Relaxed structures: P63/mcm Sc5Ge3(10-11) on Pnma SnS(100)

1 cell of Sc5Ge3(10-11) on 4 of SnS(100), with [1-210] along [010]; the film is strained by +0.0% and −2.1% in the plane and +0.6% along its normal. The learned potential PET-MAD placed the film on the substrate, for up to three pairs of terminations. DFT then relaxed up to 6 Å on each side of the interface, with the rest of the substrate held and the rest of the film rigid, and the same atoms of each slab alone.

The interface (18 Ge, 32 S, 30 Sc and 32 Sn atoms), relaxed in r2SCAN+rVV10:
112
Lattice="-7.9245 0 0 -3.9622 -8.8518 0 0 0 48" pbc="T T F"
Sn -8.92 -4.883 6.715
Sn -4.958 -4.883 6.715
Sn -4.958 -0.457 6.715
Sn -0.996 -0.457 6.715
S -6.939 -6.617 7.079
S -2.977 -6.617 7.079
S -6.939 -2.191 7.079
S -2.977 -2.191 7.079
S -8.922 -8.843 9.279
S -4.96 -8.843 9.279
S -8.922 -4.417 9.279
S -4.96 -4.417 9.279
Sn -10.906 -7.113 9.627
Sn -6.944 -7.113 9.627
Sn -6.944 -2.687 9.627
Sn -2.982 -2.687 9.627
Sn -8.915 -6.082 12.326
Sn -4.953 -6.082 12.326
Sn -4.953 -1.656 12.326
Sn -0.991 -1.656 12.326
S -10.896 -8.782 12.672
S -6.934 -8.782 12.672
S -6.934 -4.356 12.672
S -2.972 -4.356 12.672
S -8.915 -6.569 14.916
S -4.953 -6.569 14.916
S -4.953 -2.144 14.916
S -0.991 -2.144 14.916
Sn -10.896 -8.295 15.262
Sn -6.934 -8.295 15.262
Sn -6.934 -3.869 15.262
Sn -2.972 -3.869 15.262
Sn -8.915 -4.982 17.907
Sn -4.953 -4.982 17.907
Sn -4.953 -0.557 17.907
Sn -0.991 -0.557 17.907
S -10.896 -6.708 18.254
S -6.934 -6.708 18.254
S -6.934 -2.282 18.254
S -2.972 -2.282 18.254
S -8.915 -4.495 20.498
S -4.953 -4.495 20.498
S -4.953 -0.069 20.498
S -0.991 -0.069 20.498
Sn -10.896 -7.195 20.844
Sn -6.934 -7.195 20.844
Sn -6.934 -2.769 20.844
Sn -2.972 -2.769 20.844
Sn -0.961 -1.555 23.213
Sn -8.841 -5.908 23.434
Sn -4.947 -1.679 23.418
S -10.886 -8.776 23.52
Sn -5.043 -5.921 23.631
S -6.871 -8.729 23.844
S -6.935 -4.269 23.973
S -2.985 -4.226 23.969
S -9.015 -6.653 25.948
S -5.009 -1.784 26.022
Sn -10.824 -8.413 26.145
Sn -7.333 -8.52 26.366
S -4.968 -6.641 26.386
Sn -3.306 -3.671 26.47
S -1.31 -2.089 26.892
Sc -4.949 -8.754 28.128
Sc -4.04 -5.668 28.593
Sn -7.095 -4.388 28.797
Ge -10.367 -8.023 28.968
Sc -1.887 -3.129 29.218
Ge -4.737 -3.047 29.43
Sc -4.019 -0.338 29.469
Ge -6.31 -6.957 29.837
Sc -6.876 -1.725 30.446
Sc -8.875 -6.206 30.483
Ge -1.532 -0.998 30.89
Sc -3.93 -7.428 31.186
Ge -3.068 -4.8 31.403
Sc -5.87 -4.901 31.622
Sc -3.915 -2.137 31.926
Ge -9.443 -8.7 31.966
Sc -6.922 -7.966 32.634
Sc -8.833 -3.654 32.61
Ge -6.325 -2.869 33.298
Sc -7.877 -0.541 33.355
Sc -9.782 -6.748 33.774
Ge -4.762 -6.745 33.78
Sc -3.894 -4.085 34.125
Ge -2.356 -1.734 34.211
Sc -6.926 -5.499 34.836
Sc -4.861 -0.972 34.916
Ge -9.428 -4.738 35.543
Sc -7.889 -2.387 35.624
Ge -10.978 -8.6 36.001
Sc -5.966 -8.596 35.997
Sc -3.922 -5.952 36.354
Ge -5.467 -3.611 36.468
Sc -8.833 -7.38 37.11
Sc -2.957 -2.826 37.124
Ge -6.322 -6.619 37.78
Sc -7.86 -4.318 37.827
Ge -0.801 -1.647 38.245
Sc -5.816 -1.619 38.264
Sc -3.926 -7.87 38.538
Ge -10.295 -5.491 38.71
Sc -2.949 -0.337 39.291
Sc -4.902 -4.673 39.382
Ge -9.449 -8.374 39.973
Sc -7.722 -6.199 40.283
Sc -1.926 -3.411 40.299
Ge -7.135 -3.524 40.416
Sc -7.718 -0.923 40.839
Ge -5.354 -7.515 40.929
Sc -2.984 -6.499 41.334

The strained slab of P63/mcm Sc5Ge3(10-11) alone (18 Ge and 30 Sc atoms), relaxed in r2SCAN+rVV10:
48
Lattice="-7.9245 0 0 -3.9622 -8.8518 0 0 0 25.92" pbc="T T F"
Sc -4.859 -8.8 6.461
Ge -10.396 -7.774 6.854
Sc -4.124 -5.539 6.954
Ge -4.66 -2.931 7.354
Sc -1.917 -3.094 7.522
Sc -4.072 -0.263 7.55
Ge -6.307 -6.939 7.801
Sc -6.899 -1.806 8.423
Sc -8.853 -6.141 8.565
Ge -1.501 -0.955 9.099
Sc -3.904 -7.433 9.281
Sc -5.992 -4.842 9.554
Ge -3.099 -4.811 9.56
Ge -9.44 -8.709 10.022
Sc -3.925 -2.143 9.964
Sc -6.921 -7.96 10.716
Sc -8.835 -3.643 10.674
Ge -6.314 -2.864 11.361
Sc -7.874 -0.526 11.456
Sc -9.786 -6.743 11.845
Ge -4.769 -6.733 11.856
Sc -3.907 -4.084 12.203
Ge -2.369 -1.734 12.289
Sc -6.938 -5.498 12.914
Sc -4.873 -0.971 12.993
Ge -9.44 -4.738 13.621
Sc -7.902 -2.386 13.702
Ge -10.991 -8.6 14.079
Sc -5.978 -8.595 14.074
Sc -3.934 -5.952 14.432
Ge -5.48 -3.61 14.545
Sc -8.845 -7.379 15.187
Sc -2.969 -2.825 15.202
Ge -6.335 -6.619 15.857
Sc -7.872 -4.317 15.904
Sc -5.829 -1.618 16.342
Ge -0.813 -1.646 16.323
Sc -3.938 -7.87 16.616
Ge -10.307 -5.49 16.788
Sc -2.962 -0.336 17.369
Sc -4.915 -4.673 17.459
Ge -9.462 -8.373 18.05
Sc -7.735 -6.198 18.361
Sc -1.939 -3.41 18.377
Ge -7.148 -3.523 18.493
Sc -7.73 -0.922 18.916
Ge -5.367 -7.514 19.006
Sc -2.997 -6.499 19.411

The interface (18 Ge, 32 S, 30 Sc and 32 Sn atoms), relaxed in r2SCAN+rVV10:
112
Lattice="-7.9245 0 0 -3.9622 -8.8518 0 0 0 48" pbc="T T F"
Sn -8.92 -4.883 6.621
Sn -4.958 -4.883 6.621
Sn -4.958 -0.457 6.621
Sn -0.996 -0.457 6.621
S -6.939 -6.617 6.985
S -2.977 -6.617 6.985
S -6.939 -2.191 6.985
S -2.977 -2.191 6.985
S -8.922 -8.843 9.185
S -4.96 -8.843 9.185
S -8.922 -4.417 9.185
S -4.96 -4.417 9.185
Sn -10.906 -7.113 9.534
Sn -6.944 -7.113 9.534
Sn -6.944 -2.687 9.534
Sn -2.982 -2.687 9.534
Sn -8.915 -6.082 12.232
Sn -4.953 -6.082 12.232
Sn -4.953 -1.656 12.232
Sn -0.991 -1.656 12.232
S -10.896 -8.782 12.578
S -6.934 -8.782 12.578
S -6.934 -4.356 12.578
S -2.972 -4.356 12.578
S -8.915 -6.569 14.822
S -4.953 -6.569 14.822
S -4.953 -2.144 14.822
S -0.991 -2.144 14.822
Sn -10.896 -8.295 15.168
Sn -6.934 -8.295 15.168
Sn -6.934 -3.869 15.168
Sn -2.972 -3.869 15.168
Sn -8.915 -4.982 17.814
Sn -4.953 -4.982 17.814
Sn -4.953 -0.557 17.814
Sn -0.991 -0.557 17.814
S -10.896 -6.708 18.16
S -6.934 -6.708 18.16
S -6.934 -2.282 18.16
S -2.972 -2.282 18.16
S -8.915 -4.495 20.404
S -4.953 -4.495 20.404
S -4.953 -0.069 20.404
S -0.991 -0.069 20.404
Sn -10.896 -7.195 20.75
Sn -6.934 -7.195 20.75
Sn -6.934 -2.769 20.75
Sn -2.972 -2.769 20.75
Sn -0.925 -1.528 22.98
Sn -4.972 -1.683 23.305
Sn -8.965 -5.663 23.447
S -6.851 -8.772 23.576
S -10.933 -8.743 23.634
S -7.005 -4.02 23.946
S -3.001 -4.013 23.921
Sn -5.001 -5.619 24.043
S -4.945 -1.657 25.895
S -9.126 -6.486 25.99
Sn -7.034 -8.844 26.082
Sn -10.606 -8.533 26.253
S -5.455 -5.813 26.91
S -1.282 -1.421 27.286
Sn -6.777 -3.679 27.949
Sc -7.591 -6.804 27.962
Sn -9.694 -4.292 28.317
Ge -5.185 -0.184 28.829
Sc -7.857 -0.036 29.074
Sc -4.522 -5.369 29.155
Sc -2.799 -1.368 29.28
Ge -9.954 -6.659 29.78
Sc -5.642 -2.394 30.434
Ge -5.983 -7.597 30.483
Ge -8.423 -2.513 30.46
Sc -7.593 -5.232 30.64
Sc -8.499 -8.304 31.5
Sc -2.661 -3.719 31.517
Sc -3.638 -6.969 32.017
Ge -5.161 -4.577 32.032
Sc -1.66 -0.7 32.47
Ge -6.739 -0.727 32.552
Ge -9.137 -5.725 32.984
Sc -7.578 -3.407 32.972
Sc -4.571 -1.926 33.633
Sc -6.601 -6.463 33.67
Ge -2.056 -2.712 34.31
Sc -3.593 -5.064 34.395
Sc -9.484 -7.705 34.771
Ge -4.469 -7.703 34.773
Sc -7.556 -1.49 35.145
Ge -6.018 -3.84 35.231
Sc -8.522 -4.603 35.936
Sc -2.662 -0.076 35.856
Ge -5.166 -0.845 36.514
Sc -3.6 -3.185 36.589
Sc -5.632 -5.853 36.972
Ge -2.759 -5.833 37.036
Sc -11.544 -8.455 37.408
Ge -1.204 -1.981 37.483
Sc -8.535 -7.056 38.095
Sc -6.622 -2.76 38.067
Sc -3.592 -1.261 38.809
Ge -5.958 -7.724 38.964
Ge -4.502 -4.011 39.109
Sc -9.613 -3.938 39.381
Sc -3.513 -6.542 39.796
Ge -6.031 -0.148 39.752
Sc -6.724 -5.248 40.034
Sc -0.624 -0.996 40.219
Ge -9.06 -6.008 40.949
Sc -7.66 -8.239 41.187
Sc -5.35 -2.381 41.161
Ge -2.774 -1.877 41.418

The strained slab of P63/mcm Sc5Ge3(10-11) alone (18 Ge and 30 Sc atoms), relaxed in r2SCAN+rVV10:
48
Lattice="-7.9245 0 0 -3.9622 -8.8518 0 0 0 26.88" pbc="T T F"
Sc -7.937 -7.258 6.922
Ge -5.132 -0.713 7.029
Sc -4.589 -5.426 7.85
Sc -2.766 -1.412 7.954
Sc -11.429 -8.836 8.219
Ge -10.067 -6.365 8.331
Ge -5.996 -7.646 8.947
Ge -8.428 -2.535 8.869
Sc -5.622 -2.511 8.927
Sc -7.636 -5.201 9.096
Sc -8.547 -8.31 9.948
Sc -2.658 -3.806 9.968
Sc -3.676 -6.956 10.627
Ge -5.195 -4.611 10.577
Ge -6.749 -0.723 10.997
Sc -1.689 -0.707 11.03
Ge -9.148 -5.733 11.485
Sc -7.604 -3.396 11.455
Sc -4.578 -1.92 12.117
Sc -6.642 -6.455 12.222
Ge -2.069 -2.708 12.823
Sc -3.605 -5.059 12.908
Sc -9.496 -7.7 13.283
Ge -4.481 -7.698 13.285
Ge -6.03 -3.836 13.744
Sc -7.568 -1.485 13.658
Sc -8.534 -4.599 14.449
Sc -2.675 -0.071 14.369
Ge -5.178 -0.841 15.026
Sc -3.613 -3.18 15.101
Sc -5.645 -5.848 15.485
Ge -2.772 -5.829 15.548
Sc -11.556 -8.45 15.921
Ge -1.217 -1.976 15.996
Sc -8.547 -7.051 16.608
Sc -6.634 -2.755 16.579
Sc -3.605 -1.256 17.321
Ge -5.971 -7.719 17.476
Ge -4.515 -4.007 17.622
Sc -9.625 -3.933 17.893
Sc -3.525 -6.537 18.308
Ge -6.043 -0.143 18.265
Sc -6.736 -5.243 18.546
Sc -0.636 -0.991 18.731
Ge -9.073 -6.003 19.462
Sc -7.672 -8.235 19.7
Sc -5.362 -2.377 19.673
Ge -2.786 -1.872 19.93

The interface (18 Ge, 32 S, 30 Sc and 32 Sn atoms), relaxed in r2SCAN+rVV10:
112
Lattice="-7.9245 0 0 -3.9622 -8.8518 0 0 0 48" pbc="T T F"
Sn -8.92 -4.883 6.858
Sn -4.958 -4.883 6.858
Sn -4.958 -0.457 6.858
Sn -0.996 -0.457 6.858
S -6.939 -6.617 7.222
S -2.977 -6.617 7.222
S -6.939 -2.191 7.222
S -2.977 -2.191 7.222
S -8.922 -8.843 9.423
S -4.96 -8.843 9.423
S -8.922 -4.417 9.423
S -4.96 -4.417 9.423
Sn -10.906 -7.113 9.771
Sn -6.944 -7.113 9.771
Sn -6.944 -2.687 9.771
Sn -2.982 -2.687 9.771
Sn -8.915 -6.082 12.469
Sn -4.953 -6.082 12.469
Sn -4.953 -1.656 12.469
Sn -0.991 -1.656 12.469
S -10.896 -8.782 12.815
S -6.934 -8.782 12.815
S -6.934 -4.356 12.815
S -2.972 -4.356 12.815
S -8.915 -6.569 15.059
S -4.953 -6.569 15.059
S -4.953 -2.144 15.059
S -0.991 -2.144 15.059
Sn -10.896 -8.295 15.405
Sn -6.934 -8.295 15.405
Sn -6.934 -3.869 15.405
Sn -2.972 -3.869 15.405
Sn -8.915 -4.982 18.051
Sn -4.953 -4.982 18.051
Sn -4.953 -0.557 18.051
Sn -0.991 -0.557 18.051
S -10.896 -6.708 18.397
S -6.934 -6.708 18.397
S -6.934 -2.282 18.397
S -2.972 -2.282 18.397
S -8.915 -4.495 20.641
S -4.953 -4.495 20.641
S -4.953 -0.069 20.641
S -0.991 -0.069 20.641
Sn -10.896 -7.195 20.987
Sn -6.934 -7.195 20.987
Sn -6.934 -2.769 20.987
Sn -2.972 -2.769 20.987
Sn -4.973 -6.014 23.427
Sn -9.006 -5.95 23.499
Sn -4.877 -1.473 23.61
Sn -1.041 -1.471 23.7
S -6.958 -4.36 23.846
S -3.043 -4.172 23.869
S -10.88 -8.652 24.021
S -6.934 -8.704 24.093
S -4.872 -6.303 26.125
S -9.152 -6.216 26.132
S -5.105 -2.442 26.345
Sn -6.698 -4.491 26.434
S -8.626 -2.185 26.418
Sn -3.234 -4.334 26.458
Sn -10.789 -8.024 26.556
Sn -3.828 -0.14 27.758
Sc -8.886 -4.479 28.241
Sc -6.798 -1.591 28.207
Ge -1.692 -1.675 28.471
Ge -7.146 -6.537 28.978
Sc -3.839 -2.927 29.352
Sc -9.555 -7.481 29.582
Sc -4.622 -6.18 29.759
Ge -6.306 -3.807 29.843
Ge -11.738 -8.748 30.492
Sc -6.623 -8.644 30.564
Ge -2.348 -4.942 30.759
Sc -8.663 -2.611 30.756
Sc -7.715 -5.634 31.584
Sc -5.674 -1.141 31.56
Sc -4.709 -4.271 32.226
Ge -3.152 -1.934 32.152
Ge -5.543 -6.888 32.648
Sc -10.604 -6.89 32.654
Sc -0.723 -0.705 33.049
Ge -7.104 -3.044 33.109
Sc -7.713 -8.129 33.734
Sc -9.611 -3.805 33.814
Ge -6.253 -0.038 34.441
Sc -4.715 -2.39 34.523
Sc -6.753 -5.032 34.895
Ge -3.842 -5.028 34.899
Sc -4.713 -7.669 35.273
Ge -2.291 -1.17 35.354
Sc -9.611 -6.267 35.942
Sc -7.708 -1.953 36.017
Ge -7.109 -6.995 36.673
Sc -4.69 -0.476 36.705
Sc -2.674 -3.176 37.144
Ge -5.553 -3.157 37.151
Sc -4.664 -5.769 37.528
Ge -11.06 -8.123 37.599
Sc -7.717 -4.417 38.19
Sc -1.716 -0.073 38.186
Sc -8.644 -7.523 39.056
Ge -2.328 -5.086 39.189
Sc -6.694 -1.382 39.218
Ge -3.856 -1.348 39.252
Ge -6.215 -6.325 39.804
Sc -4.841 -3.882 39.946
Sc -1.644 -2.499 40.239
Sc -3.765 -7.249 40.308
Sc -8.342 -5.419 41.226
Ge -7.17 -3.115 41.156

The strained slab of P63/mcm Sc5Ge3(10-11) alone (18 Ge and 30 Sc atoms), relaxed in r2SCAN+rVV10:
48
Lattice="-7.9245 0 0 -3.9622 -8.8518 0 0 0 26.88" pbc="T T F"
Ge -1.62 -1.983 6.938
Sc -8.588 -4.483 7.176
Sc -6.935 -1.475 7.203
Ge -7.226 -6.738 7.403
Sc -3.788 -2.857 8.121
Sc -9.541 -7.494 8.362
Sc -4.863 -6.17 8.558
Ge -6.305 -3.689 8.632
Sc -6.666 -8.82 8.95
Ge -11.791 -8.712 9.222
Ge -2.401 -4.999 9.362
Sc -8.749 -2.602 9.532
Sc -7.744 -5.663 10.242
Sc -5.705 -1.128 10.272
Ge -3.194 -1.886 10.889
Sc -4.728 -4.266 10.953
Ge -5.594 -6.881 11.327
Sc -10.653 -6.872 11.383
Ge -7.152 -3.024 11.836
Sc -0.795 -0.674 11.76
Sc -7.764 -8.115 12.44
Sc -1.737 -3.79 12.519
Ge -6.304 -0.024 13.147
Sc -4.766 -2.376 13.228
Sc -6.804 -5.018 13.6
Ge -3.893 -5.014 13.605
Sc -4.764 -7.655 13.979
Ge -2.342 -1.155 14.059
Sc -9.662 -6.252 14.647
Sc -7.759 -1.939 14.722
Ge -7.16 -6.98 15.378
Sc -4.741 -0.461 15.41
Sc -2.725 -3.161 15.849
Ge -5.604 -3.142 15.857
Sc -4.715 -5.755 16.234
Ge -11.111 -8.108 16.304
Sc -7.768 -4.402 16.895
Sc -1.767 -0.059 16.891
Sc -8.695 -7.509 17.762
Ge -2.379 -5.071 17.894
Sc -6.745 -1.367 17.923
Ge -3.907 -1.333 17.957
Ge -6.267 -6.311 18.51
Sc -4.892 -3.867 18.651
Sc -1.695 -2.485 18.944
Sc -3.816 -7.235 19.013
Sc -8.393 -5.404 19.931
Ge -7.221 -3.1 19.862
